Relaxed surfaces of WTeSe (P21/m)

Miller indices refer to the conventional cell with roughly a = 6.2 Å, b = 3.4 Å, c = 6.8 Å, beta = 90.5°. A slab's termination, or an adsorbate's site, needn't be the most stable one. Unless it was free, the lattice is the bulk crystal's, which may come from another functional.

A (001) slab (4 Se, 4 Te and 4 W atoms), relaxed in r2SCAN+rVV10:
12
Lattice="3.3628 0 0 0 6.2365 0 0 0 25.3039" pbc="T T F"
Se 0.841 5.723 7.358
Te 2.522 2.672 7.695
W 2.522 5.124 9.123
W 0.841 1.087 9.325
Te 0.841 3.538 10.752
Se 2.522 0.49 11.087
Se 0.841 5.676 14.217
Te 2.522 2.628 14.552
W 2.522 5.078 15.979
W 0.841 1.042 16.18
Te 0.841 3.493 17.609
Se 2.522 0.442 17.946
